Relaxed structures: amorphous SiO2/HfO2 with an oxide layer of 75% Ti and 25% Pa

Each slab has the added oxide between SiO2 below and HfO2 above. Learned potentials melted, quenched and relaxed it. DFT then relaxed only its middle, for up to 12 steps.

A slab (Hf24O113Pa2Si24Ti6), relaxed in r2SCAN:
169
Lattice="10.5 0 0 0 10.5 0 0 0 29" pbc="T T F"
O 1.002 2.716 5.236
O 2.104 0.169 5.299
O 2.278 7.878 5.258
O 9.487 4.816 5.353
O 1.642 5.239 5.364
O 3.65 2.209 5.501
O 10.461 9.365 5.56
Si 0.465 4.179 5.778
Si 1.547 9.244 5.84
Si 2.14 1.703 5.851
O 4.192 6.049 5.943
O 9.032 7.354 5.944
O 7.857 9.764 5.907
O 6.905 5.936 6.001
Si 2.596 6.413 5.963
O 5.622 3.816 6.1
Si 8.516 5.862 6.214
O 6.033 1.217 6.273
Si 4.952 2.414 6.449
Si 9.152 8.893 6.372
Si 5.515 5.344 6.616
Si 6.982 0.121 6.975
O 0.287 3.91 7.368
O 1.738 9.137 7.443
O 2.01 1.713 7.487
O 2.138 6.531 7.518
O 8.753 5.523 7.778
O 6.092 9.52 7.805
O 8.085 0.843 7.958
O 4.447 2.524 7.999
O 9.304 9.105 8.007
O 5.449 5.414 8.252
Si 2.284 7.912 8.34
O 3.814 0.083 8.367
Si 3.244 1.565 8.529
Si 9.769 4.477 8.468
O 3.886 8.082 8.589
Si 4.805 9.402 8.776
Si 8.768 10.229 9.076
O 9.016 3.362 9.356
O 0.127 5.44 9.463
Si 5.457 5.105 9.847
O 1.614 7.818 9.771
O 2.796 2.022 9.998
O 7.604 9.702 10.1
O 9.953 0.044 10.173
O 4.166 4.237 10.333
O 6.876 4.461 10.345
O 5.085 9.731 10.312
O 5.336 6.538 10.564
Si 8.3 3.808 10.753
Si 2.967 3.323 10.951
Si 0.384 5.194 11.033
O 1.565 4.099 11.106
Si 6.413 9.7 11.194
Si 1.823 7.789 11.367
O 8.061 2.484 11.648
O 9.403 4.713 11.574
Si 10.281 10.049 11.728
O 0.896 6.514 11.848
O 3.371 7.699 11.858
O 1.16 9.167 11.869
Si 4.949 7.234 11.962
O 6.111 8.394 12.122
O 6.426 0.496 12.186
O 9.085 9.11 12.342
O 3.281 2.802 12.437
Si 6.922 1.981 12.65
O 0.101 0.803 12.709
O 5.769 3.105 12.743
O 5.147 6.262 13.225
Si 4.381 2.925 13.591
O 7.351 1.726 14.198
O 8.191 6.132 14.329
Pa 8.766 8.191 14.315
O 4.559 1.512 14.422
Ti 0.581 0.752 14.493
O 6.87 9.189 14.509
O 4.066 4.047 14.699
O 10.18 9.479 14.792
O 1.863 2.063 14.856
Ti 6.089 0.199 14.963
Hf 4.699 5.92 15.083
O 3.393 7.356 15.104
O 9.811 1.603 15.349
O 2.132 10.167 15.572
Hf 8.133 2.423 16.009
O 6.676 4.049 16.017
Ti 7.857 5.577 16.04
Hf 3.199 1.318 16.052
O 6.203 6.761 16.093
O 7.184 0.581 16.339
O 1.058 7.366 16.33
Ti 2.523 8.431 16.253
O 4.781 10.374 16.285
O 9.21 4.165 16.361
O 8.873 7.343 16.452
O 4.584 2.195 17.636
Ti 10.328 7.709 17.628
O 3.816 8.255 17.604
O 2.132 5.011 17.673
O 1.956 1.787 17.757
O 4.631 5.485 17.766
O 9.502 9.511 17.842
O 7.2 2.288 17.948
Pa 0.512 3.863 17.868
Hf 5.864 0.469 18.019
O 9.836 1.862 17.986
O 7.262 5.581 18.063
O 10.176 5.823 18.144
O 6.628 9.068 18.094
O 1.423 9.173 18.067
Hf 5.821 3.883 18.224
Hf 5.742 7.226 18.177
Ti 0.307 0.256 18.56
O 4.193 0.161 19.231
Hf 3.164 2.004 19.419
Hf 3.153 5.525 19.397
Hf 2.967 8.841 19.422
Hf 8.615 5.758 19.546
O 9.526 7.61 19.514
Hf 8.217 9.15 19.453
Hf 8.456 2.135 19.552
O 4.298 3.75 19.636
O 9.532 3.87 19.56
O 4.382 7.214 19.722
O 6.991 0.451 19.83
O 1.737 3.692 19.837
O 9.561 0.308 19.933
O 1.706 0.356 19.931
O 6.982 3.772 19.944
O 1.846 7.166 19.89
O 7.054 7.303 19.906
O 2.902 2.046 21.576
O 8.149 2.042 21.564
O 2.905 5.544 21.582
O 8.152 5.549 21.566
O 2.902 9.039 21.576
O 8.15 9.041 21.57
O 0.377 2.045 21.765
O 5.622 2.035 21.764
O 0.378 5.541 21.77
O 5.627 5.538 21.773
O 0.376 9.043 21.764
O 5.625 9.035 21.77
Hf 6.738 3.787 22.048
Hf 1.493 0.292 22.055
Hf 6.739 0.287 22.053
Hf 1.495 3.793 22.064
Hf 1.496 7.292 22.061
Hf 6.744 7.288 22.058
Hf 9.405 2.042 23.149
Hf 4.158 2.034 23.161
Hf 4.161 5.535 23.166
Hf 9.405 5.541 23.153
Hf 4.157 9.034 23.161
Hf 9.408 9.042 23.152
O 2.866 0.291 23.527
O 8.114 0.298 23.522
O 2.866 3.787 23.539
O 8.113 3.794 23.515
O 2.865 7.294 23.538
O 8.115 7.293 23.532
O 0.055 0.292 23.578
O 5.309 0.284 23.586
O 0.053 3.79 23.585
O 5.309 3.781 23.583
O 0.055 7.294 23.579
O 5.309 7.284 23.588

A slab (Hf24O113Pa2Si24Ti6), relaxed in r2SCAN:
169
Lattice="10.5 0 0 0 10.5 0 0 0 29" pbc="T T F"
O 3.56 4.599 5.034
O 1.228 3.155 5.237
O 6.222 5.467 5.288
O 5.62 2.829 5.361
O 1.014 5.761 5.387
O 0.452 0.403 5.632
O 6.392 0.08 5.745
Si 5.069 4.354 5.681
Si 2.032 4.522 5.686
O 8.871 6.285 5.702
O 6.923 8.059 5.81
O 0.21 8.219 5.892
Si 7.275 6.494 6.043
Si 0.953 1.858 6.198
Si 10.4 6.647 6.189
Si 6.131 1.59 6.313
Si 7.186 9.444 6.624
Si 10.399 9.663 6.565
O 8.786 9.761 6.735
O 2.431 1.623 6.808
O 7.603 1.926 6.872
O 10.278 2.245 7.252
O 4.848 4.446 7.288
O 2.263 4.556 7.298
O 5.017 1.381 7.466
O 8.531 4.134 7.628
O 7.056 6.276 7.635
Si 8.781 2.547 7.759
O 0.083 6.417 7.799
Si 3.51 1.493 8
O 0.661 9.747 8.01
O 6.623 9.384 8.159
Si 3.548 4.322 8.257
Si 7.683 5.137 8.566
O 3.064 0.186 8.809
O 3.448 2.837 8.904
O 8.748 1.998 9.276
O 3.5 5.492 9.322
Si 1.533 10.303 9.274
Si 10.379 6.126 9.351
O 8.81 5.823 9.505
O 5.467 7.195 9.456
Si 6.096 8.705 9.556
O 6.733 4.434 9.693
O 0.65 1 9.925
O 0.81 4.888 9.863
Si 4.382 6.351 10.331
O 4.875 9.51 10.313
O 0.156 7.376 10.356
Si 9.795 1.703 10.482
O 7.419 8.543 10.487
O 2.037 9.343 10.465
O 3.494 7.401 11.139
Si 3.51 9.021 11.086
O 10.138 3.068 11.259
Si 6.54 4.817 11.293
Si 0.659 4.319 11.395
O 5.007 5.33 11.41
O 9.037 0.756 11.55
O 7.445 6.084 11.697
Si 7.585 7.68 11.857
Si 10.491 7.162 11.969
O 1.968 3.816 12.174
O 10.461 5.557 12.207
O 6.788 3.654 12.367
O 9.095 7.865 12.464
O 3.492 9.503 12.644
O 1.185 7.833 12.809
O 6.452 8.203 12.863
Si 8.459 0.876 13.046
O 6.836 0.885 13.124
O 4.483 2.627 13.502
O 8.799 2.364 13.706
Ti 6.223 2.51 13.701
Ti 2.473 8.541 13.827
Hf 2.628 3.174 13.944
O 9.118 10.235 13.957
O 0.884 2.002 14.244
O 3.626 7.258 14.449
Hf 5.573 8 14.601
Si 10.03 2.819 14.651
O 10.43 4.362 14.737
O 1.531 9.715 14.892
O 2.702 4.794 14.973
O 10.162 7.293 15.147
Ti 9.139 8.819 15.116
O 7.487 8.249 15.523
O 2.996 1.8 15.638
O 6.424 2.559 15.618
O 4.667 9.374 15.626
O 5.722 6.307 15.707
Ti 10.102 5.715 15.99
Ti 3.933 5.631 16.078
O 9.737 2.285 16.166
O 8.35 5.287 16.241
Pa 1.162 0.711 16.267
O 9.774 9.729 16.569
O 4.46 4.106 16.787
Hf 4.481 2.123 17.058
Ti 7.17 6.663 17.086
Pa 7.797 3.11 17.29
O 2.336 9.868 17.402
O 3.399 6.729 17.479
Hf 4.353 9.039 17.572
O 0.177 5.905 17.694
O 7.878 0.937 17.835
O 5.182 0.283 17.964
O 5.896 7.865 17.982
O 2.933 1.901 18.247
O 8.525 7.727 18.171
O 0.194 0.735 18.416
O 6.08 2.659 18.444
O 6.925 5.573 18.392
Hf 8.936 9.845 18.491
O 9.088 3.366 18.796
Hf 1.759 9.874 19.347
Hf 10.184 6.776 19.441
O 3.319 8.648 19.383
O 0.107 8.78 19.38
O 3.711 4.497 19.471
Hf 3.324 6.41 19.532
Hf 6.492 0.91 19.588
O 7.195 9.421 19.623
Hf 6.834 7.388 19.872
Hf 10.28 2.194 19.967
O 1.206 3.496 20.028
Hf 3.05 2.788 20.058
O 1.45 6.382 20.299
O 8.547 0.995 20.352
O 8.504 6.367 20.437
O 5.094 6.592 20.422
O 1.55 0.975 20.501
O 4.765 1.228 20.463
O 3.199 2.343 22.096
O 6.702 2.346 22.093
O 10.193 2.349 22.098
O 3.215 7.592 22.09
O 6.709 7.595 22.09
O 10.201 7.597 22.096
O 3.208 5.065 22.289
O 6.708 5.067 22.292
O 10.208 5.071 22.299
O 3.204 10.317 22.285
O 6.708 10.32 22.284
O 10.206 10.319 22.288
Hf 1.455 0.933 22.579
Hf 4.956 0.934 22.574
Hf 8.456 0.938 22.577
Hf 1.46 6.18 22.579
Hf 4.959 6.183 22.576
Hf 8.456 6.186 22.581
Hf 3.205 3.597 23.682
Hf 6.704 3.597 23.682
Hf 10.203 3.598 23.686
Hf 3.21 8.845 23.674
Hf 6.709 8.848 23.674
Hf 10.207 8.849 23.679
O 4.955 2.303 24.049
O 1.465 7.551 24.046
O 4.963 7.554 24.047
O 1.449 2.301 24.052
O 8.449 2.305 24.054
O 1.459 4.743 24.111
O 4.954 4.746 24.107
O 8.454 4.748 24.111
O 8.453 7.556 24.054
O 1.457 9.992 24.105
O 4.957 9.996 24.099
O 8.459 9.998 24.102

A slab (Hf24O113Pa2Si24Ti6), relaxed in r2SCAN:
169
Lattice="10.5 0 0 0 10.5 0 0 0 29" pbc="T T F"
O 8.038 7.598 5.166
O 9.515 9.741 5.189
O 1.297 8.131 5.252
O 1.598 0.231 5.416
O 1.614 5.299 5.369
O 8.597 4.931 5.552
O 6.602 9.758 5.645
O 2.584 2.646 5.665
Si 0.568 9.525 5.749
Si 8.099 9.102 5.796
O 4.185 0.449 6.127
Si 8.619 6.443 6.13
Si 1.216 6.733 6.092
Si 2.69 1.112 6.248
O 0.085 3.268 6.164
Si 1.607 3.85 6.173
O 10.165 6.702 6.532
Si 9.147 3.828 6.627
O 7.977 2.748 6.793
Si 5.559 10.349 6.785
O 2.138 6.81 7.427
O 8.351 9.051 7.408
O 0.426 9.484 7.375
O 6.371 1.012 7.532
O 7.773 6.522 7.503
O 2.039 4.202 7.692
O 2.243 1.185 7.818
O 9.152 0.88 7.993
Si 7.746 1.691 7.989
O 5.19 9.317 8.017
O 9.245 4.48 8.135
Si 9.56 9.828 8.163
Si 2.451 5.575 8.44
O 4.36 2.922 8.664
Si 8.066 5.465 8.683
O 4.051 5.562 8.685
O 6.657 4.666 8.762
Si 3.176 1.818 9.065
Si 5.09 4.345 9.162
O 7.459 2.195 9.495
Si 4.983 9.782 9.566
O 3.911 0.5 9.681
O 9.707 9.418 9.704
O 1.589 5.836 9.752
O 8.531 5.992 10.121
O 2.232 2.484 10.229
O 6.38 10.362 10.178
O 4.497 8.456 10.37
Si 7.131 1.201 10.723
O 5.12 4.184 10.786
Si 9.229 9.777 11.183
Si 1.55 6.044 11.35
O 8.558 0.733 11.351
Si 9.111 5.49 11.594
O 8.036 8.767 11.648
O 6.197 1.917 11.808
Si 2.255 3.022 11.776
O 0.032 6.364 11.794
O 2.519 7.3 11.761
Si 4.035 7.896 11.819
O 2.103 4.63 11.942
Si 5.205 3.166 12.037
O 9.193 4.006 12.001
O 10.491 9.58 12.183
O 3.719 2.623 12.379
O 4.907 6.654 12.446
O 8.039 6.341 12.612
O 1.138 2.311 12.727
O 4.331 9.155 12.829
Si 7.93 7.883 12.952
O 5.773 3.952 13.344
Si 10.498 9.331 13.776
O 6.644 8.027 13.979
O 9.064 8.484 14.05
Pa 5.555 5.778 14.24
Ti 0.278 2.1 14.302
O 1.137 8.348 14.344
O 10.48 0.285 14.499
Ti 4.905 9.344 14.562
O 3.596 5.032 14.87
O 3.921 0.274 15.044
O 9.329 2.911 15.088
O 0.646 4.772 15.117
O 7.806 5.493 15.069
O 3.91 7.933 15.098
O 1.647 2.402 15.551
Ti 9.302 4.662 15.635
Ti 2.22 8.05 15.78
Ti 2.251 4.488 15.877
Pa 7.86 7.84 16.099
O 6.13 9.386 16.156
Ti 3.041 1.247 16.307
O 5.877 6.492 16.267
O 4.046 2.72 16.452
O 9.581 6.546 16.512
O 1.986 6.389 16.611
O 1.91 9.612 16.638
O 9.24 9.071 16.942
O 9.513 4.257 17.632
O 4.139 0.691 17.847
O 1.628 1.212 17.941
O 1.592 4.259 17.865
O 9.561 1.089 18.003
O 6.708 4.381 17.969
O 4.229 4.638 18.015
Hf 0.384 6.072 18.026
O 4.24 8 17.99
Hf 0.315 9.912 18.041
O 6.645 1.053 18.053
Hf 5.357 2.776 18.124
O 6.937 7.922 18.129
Hf 5.512 9.691 18.217
Hf 5.396 6.242 18.299
Hf 0.184 2.708 18.401
O 0.991 7.969 18.39
O 9.215 6.292 19.329
Hf 8.071 1.015 19.476
Hf 2.881 4.501 19.547
Hf 8.021 4.472 19.459
Hf 2.809 8.012 19.507
Hf 2.901 0.91 19.568
O 4.001 2.677 19.615
O 9.295 9.662 19.589
Hf 8.221 8.021 19.672
O 9.226 2.815 19.796
O 3.93 6.305 19.827
O 4.018 9.693 19.811
O 1.419 6.012 19.905
O 6.742 9.729 19.942
O 1.464 9.888 19.899
O 1.453 2.755 20.011
O 6.706 2.755 19.967
O 6.696 6.159 19.979
O 2.592 0.976 21.633
O 7.842 0.975 21.637
O 2.589 4.476 21.635
O 7.841 4.475 21.639
O 2.592 7.975 21.632
O 7.843 7.974 21.637
O 0.063 0.975 21.826
O 5.314 0.976 21.83
O 0.062 4.476 21.83
O 5.312 4.473 21.829
O 0.063 7.976 21.829
O 5.316 7.974 21.828
Hf 1.178 2.727 22.116
Hf 6.429 2.725 22.122
Hf 1.177 6.227 22.116
Hf 6.428 6.223 22.12
Hf 1.179 9.725 22.114
Hf 6.43 9.725 22.119
Hf 3.842 0.973 23.219
Hf 9.095 0.974 23.22
Hf 3.841 4.473 23.22
Hf 9.092 4.474 23.223
Hf 3.842 7.974 23.216
Hf 9.093 7.975 23.222
O 2.546 2.727 23.591
O 4.989 2.724 23.646
O 7.798 2.727 23.597
O 10.24 2.723 23.643
O 2.545 6.23 23.59
O 4.987 6.223 23.642
O 7.796 6.226 23.596
O 10.239 6.226 23.644
O 2.547 9.728 23.589
O 4.989 9.723 23.642
O 7.798 9.728 23.595
O 10.24 9.725 23.642

A slab (Hf24O113Pa2Si24Ti6), relaxed in r2SCAN:
169
Lattice="10.5 0 0 0 10.5 0 0 0 29" pbc="T T F"
O 3.55 8.438 5.224
O 6.117 7.909 5.286
O 0.806 8.001 5.418
O 8.722 7.001 5.457
O 2.307 5.9 5.665
Si 2.321 7.546 5.846
O 5.354 0.035 5.883
O 6.654 5.325 5.926
Si 4.986 8.916 5.911
Si 7.18 6.887 6.016
O 6.625 2.439 6.288
Si 10.06 7.42 6.323
Si 6.469 0.862 6.808
O 7.717 10.283 6.752
O 0.992 3.598 6.859
Si 6.401 3.985 6.869
Si 1.484 5.181 6.914
O 0.138 6.085 7.083
O 4.889 4.062 7.438
O 9.618 8.591 7.374
O 7.299 7.582 7.502
O 2.421 7.739 7.461
O 4.834 8.659 7.517
Si 8.091 9.01 7.739
O 7.447 4.266 8.068
O 2.571 5.163 8.14
Si 1.266 2.675 8.194
O 0.709 1.144 8.306
Si 3.432 8.661 8.311
O 2.777 10.134 8.304
O 6.251 1.048 8.433
O 2.889 2.609 8.385
Si 3.678 4.028 8.505
O 7.868 9.61 9.226
Si 1.576 0.139 9.274
O 0.757 3.298 9.614
Si 7.674 4.778 9.578
Si 6.984 0.383 9.742
O 7.882 6.419 9.686
O 3.662 8.232 9.813
O 0.867 9.297 9.875
O 4.052 4.3 10.025
O 7.867 1.546 10.448
O 9.083 4.552 10.429
O 1.937 1.089 10.557
O 6.501 4.243 10.559
O 10.422 6.927 10.759
Si 9.005 6.157 10.857
O 5.321 6.522 10.932
O 5.984 10.319 10.887
Si 1.042 2.411 10.958
Si 5.125 4.905 11.072
Si 4.064 7.517 11.178
Si 0.394 8.444 11.167
O 10.189 1.814 11.596
O 2.834 6.534 11.556
O 9.505 9.089 11.714
Si 8.607 1.83 11.864
O 1.751 3.32 12.079
O 4.504 8.673 12.245
O 8.22 6.346 12.261
O 1.397 8.463 12.431
Si 5.781 9.669 12.354
O 4.478 4.635 12.534
O 8.113 3.155 12.654
O 7.057 8.71 12.807
O 8.3 0.602 12.913
Pa 2.424 5.084 13.018
Si 7.457 7.194 13.399
Ti 9.045 9.527 13.357
O 5.664 0.295 13.499
O 0.47 5.669 13.768
O 0.146 10.039 14.05
O 6.167 6.566 14.084
O 2.99 7.093 14.132
Si 8.338 3.246 14.278
Ti 1.715 8.525 14.268
O 4.59 2.537 14.355
O 8.705 7.703 14.358
O 9.777 2.538 14.549
Si 5.747 1.468 14.632
O 8.479 4.787 14.799
O 2.845 9.848 14.792
Ti 0.499 1.264 14.915
O 7.148 2.278 14.884
Ti 9.891 6.027 15.129
O 3.006 4.794 15.159
O 2.07 2.047 15.283
Pa 4.563 6.5 15.553
O 0.612 7.82 15.66
Hf 3.625 3.089 15.96
O 5.316 0.777 16.073
O 5.465 8.385 16.14
O 5.375 4.637 16.16
Ti 3.849 9.629 16.352
O 10.484 0.674 16.457
O 0.06 5.208 16.582
O 3.062 8.029 16.669
Hf 1.092 8.122 17.705
O 2.436 10.231 17.677
O 4.726 2.794 17.763
O 2.191 3.09 17.81
O 4.777 6.439 17.84
O 7.279 2.893 17.948
O 7.253 6.354 17.905
O 7.38 9.926 17.93
O 10.227 2.917 17.971
O 4.886 9.878 18.039
Hf 6.036 4.607 18.111
O 1.919 6.198 18.053
Hf 0.763 1.149 18.23
Hf 6.065 1.151 18.165
Ti 0.798 4.535 18.178
Hf 6.099 8.164 18.216
O 9.943 7.286 18.423
O 0.009 9.706 18.555
Hf 8.734 2.954 19.381
Hf 8.603 6.342 19.419
Hf 3.397 6.391 19.42
Hf 8.709 9.998 19.429
Hf 3.446 2.918 19.45
O 9.9 4.753 19.468
Hf 3.479 9.92 19.493
O 4.616 4.629 19.569
O 4.662 1.194 19.677
O 9.812 1.23 19.69
O 4.702 8.11 19.709
O 2.14 8.215 19.723
O 7.351 1.141 19.859
O 2.117 1.167 19.878
O 2.079 4.571 19.917
O 7.353 4.623 19.875
O 7.546 8.174 19.859
O 8.508 6.407 21.55
O 3.262 9.903 21.546
O 8.514 9.905 21.55
O 3.259 2.913 21.552
O 8.508 2.91 21.55
O 3.26 6.402 21.55
O 0.729 2.906 21.741
O 5.979 2.907 21.744
O 0.73 6.405 21.741
O 5.981 6.405 21.747
O 0.734 9.906 21.748
O 5.985 9.904 21.738
Hf 1.846 1.157 22.031
Hf 7.098 1.157 22.026
Hf 1.849 4.657 22.033
Hf 7.098 4.656 22.032
Hf 1.849 8.154 22.028
Hf 7.101 8.155 22.032
Hf 4.511 2.906 23.137
Hf 9.76 2.906 23.135
Hf 4.511 6.404 23.138
Hf 9.762 6.405 23.136
Hf 4.514 9.903 23.13
Hf 9.761 9.905 23.137
O 3.215 1.158 23.502
O 8.462 1.159 23.503
O 3.216 4.663 23.511
O 8.466 4.663 23.508
O 3.218 8.156 23.5
O 8.468 8.158 23.507
O 0.405 1.157 23.56
O 5.656 1.153 23.551
O 0.409 4.653 23.558
O 5.66 4.652 23.562
O 0.411 8.153 23.558
O 5.661 8.157 23.559

A slab (Hf24O113Pa2Si24Ti6), relaxed in r2SCAN:
169
Lattice="10.5 0 0 0 10.5 0 0 0 29" pbc="T T F"
O 10.174 3.996 5.158
O 0.719 6.55 5.226
O 10.313 9.225 5.319
O 9.475 1.37 5.55
O 7.575 3.194 5.46
O 2.319 4.42 5.537
O 6.128 1.006 5.636
O 4.923 3.544 5.811
Si 0.816 5 5.791
Si 9.132 2.937 5.867
Si 0.765 8.012 5.93
O 2.261 8.677 5.99
Si 6.217 2.586 6.137
O 4.152 6.164 6.079
Si 10.264 0.127 6.203
O 5.412 8.695 6.213
Si 3.755 4.588 6.31
O 3.888 0.28 6.39
O 1.303 0.606 6.419
Si 5.433 10.312 6.531
Si 2.505 10.096 6.792
Si 4.936 7.294 6.956
O 0.504 5.069 7.389
O 6.242 6.45 7.403
O 9.269 3.171 7.471
O 0.287 7.834 7.474
O 9.679 10.195 7.666
O 6.409 2.52 7.763
O 8.171 8.088 7.824
O 3.454 4.271 7.873
O 6.099 10.469 8.013
Si 9.619 8.668 8.224
Si 9.75 4.507 8.256
O 4.032 7.667 8.26
O 8.523 5.543 8.382
Si 7.463 6.754 8.395
O 2.544 9.824 8.384
Si 6.594 1.3 8.824
Si 2.844 3.729 9.232
Si 3.329 8.715 9.252
O 2.103 2.424 9.636
O 0.01 4.212 9.626
O 5.266 1.541 9.806
O 7.863 1.471 9.804
O 9.816 8.443 9.813
O 7.097 7.022 9.939
O 2.263 7.966 10.179
O 4.485 9.346 10.171
O 3.049 4.615 10.505
O 4.893 6.227 10.816
Si 10.032 4.528 11.146
O 9.796 6.112 11.23
Si 7.966 2.16 11.341
O 8.72 3.6 11.283
Si 6.309 6.846 11.335
Si 9.783 7.752 11.296
Si 5.152 1.656 11.428
Ti 1.916 2.494 11.696
Si 3.753 5.513 11.692
O 6.44 2.585 11.785
Si 2.159 7.97 11.807
Si 4.722 9.321 11.781
O 3.724 2.226 11.868
O 0.927 1.206 12.069
O 0.789 4.072 12.074
O 0.61 8.224 12.126
O 5.848 8.204 12.106
O 8.488 8.173 12.119
O 5.342 0.236 12.191
O 2.624 6.492 12.244
O 8.629 1.09 12.316
O 6.942 5.845 12.439
O 3.248 9.019 12.412
O 4.368 4.684 12.915
Ti 6.058 4.754 13.674
O 9.645 3.114 13.918
Pa 9.986 1.079 14.029
Ti 7.999 8.179 13.952
O 1.782 2.822 14.312
O 6.841 3.296 14.32
Ti 0.64 4.221 14.27
O 1.058 10.192 14.413
O 1.432 5.837 14.538
O 8.977 9.527 14.6
O 6.566 8.795 14.805
O 8.436 6.801 15.098
O 6.059 5.751 15.167
O 3.189 8.181 15.48
O 8.518 1.292 15.637
O 3.246 1.056 15.975
O 6.159 1.069 15.971
Ti 7.23 2.758 16.02
O 0.339 4.013 16.099
Si 7.403 6.032 16.11
Hf 2.462 6.455 16.131
Hf 7.425 10.019 16.135
Pa 2.042 9.775 16.17
Hf 2.073 2.756 16.445
O 3.106 4.512 16.491
O 8.072 4.561 16.453
O 0.691 1.116 16.736
O 5.732 3.26 16.924
O 1.077 7.588 16.982
O 6.941 6.813 17.448
Hf 4.899 1.003 17.542
O 8.969 9.563 17.53
O 6.006 9.65 17.584
O 4.115 6.46 17.691
Hf 9.767 4.276 17.836
O 8.677 2.512 17.893
O 3.475 9.85 17.911
O 3.484 2.538 18.003
O 9.442 6.252 17.968
Hf 4.581 4.495 18.146
Ti 9.954 8.061 18.228
O 1.027 3.467 18.408
Hf 9.987 0.737 18.469
Hf 5.025 8.082 18.489
O 0.723 9.408 18.651
O 6.054 1.644 19.006
O 6.425 4.592 19.188
Hf 7.689 6.271 19.485
O 1.077 1.089 19.641
Hf 2.381 2.685 19.714
Hf 7.503 2.744 19.654
Hf 2.428 9.89 19.72
O 6.271 7.559 19.822
O 3.66 4.306 19.912
O 8.934 4.44 19.861
O 9.182 7.845 19.86
O 8.865 1.174 20.034
O 3.656 8.293 19.976
O 3.59 1.001 20.084
O 2.483 2.768 21.714
O 7.734 2.77 21.718
O 2.475 6.254 21.717
O 7.725 6.254 21.718
O 2.482 9.758 21.716
O 7.734 9.758 21.717
O 5.008 2.763 21.911
O 10.258 2.76 21.909
O 5.001 6.262 21.918
O 10.251 6.256 21.913
O 5.004 9.759 21.912
O 10.258 9.755 21.905
Hf 3.893 1.012 22.2
Hf 9.144 1.007 22.199
Hf 3.887 4.511 22.203
Hf 9.134 4.507 22.204
Hf 3.888 8.009 22.204
Hf 9.139 8.005 22.201
Hf 1.225 2.759 23.296
Hf 6.476 2.762 23.301
Hf 1.22 6.255 23.3
Hf 6.471 6.26 23.304
Hf 1.224 9.755 23.296
Hf 6.474 9.759 23.298
O 0.077 1.005 23.724
O 2.516 1.011 23.665
O 5.327 1.011 23.726
O 7.767 1.012 23.665
O 0.07 4.506 23.73
O 2.511 4.508 23.674
O 5.32 4.511 23.733
O 7.761 4.511 23.68
O 0.073 8.008 23.729
O 2.512 8.007 23.671
O 5.323 8.014 23.734
O 7.764 8.007 23.669
